Relaxed structures: AlAs/GaAs on In0.175Ga0.825As(001)

Each layer is strained to the substrate's lattice, and an alloy is one quasirandom cell.

A superlattice of the two layers (Al6As12Ga6), relaxed in r2SCAN:
24
Lattice="4.0496 0 0 0 4.0496 0 0 0 33.5634" pbc="T T T"
Al 0 0 0.709
As 2.025 0 2.109
Al 2.025 2.025 3.51
As 0 2.025 4.91
Al 0 0 6.311
As 2.025 0 7.712
Al 2.025 2.025 9.113
As 0 2.025 10.514
Al 0 0 11.915
As 2.025 0 13.316
Al 2.025 2.025 14.716
As 0 2.025 16.11
Ga 0 0 17.514
As 2.025 0 18.911
Ga 2.025 2.025 20.306
As 0 2.025 21.701
Ga 0 0 23.096
As 2.025 0 24.492
Ga 2.025 2.025 25.887
As 0 2.025 27.283
Ga 0 0 28.679
As 2.025 0 30.076
Ga 2.025 2.025 31.474
As 0 2.025 32.878
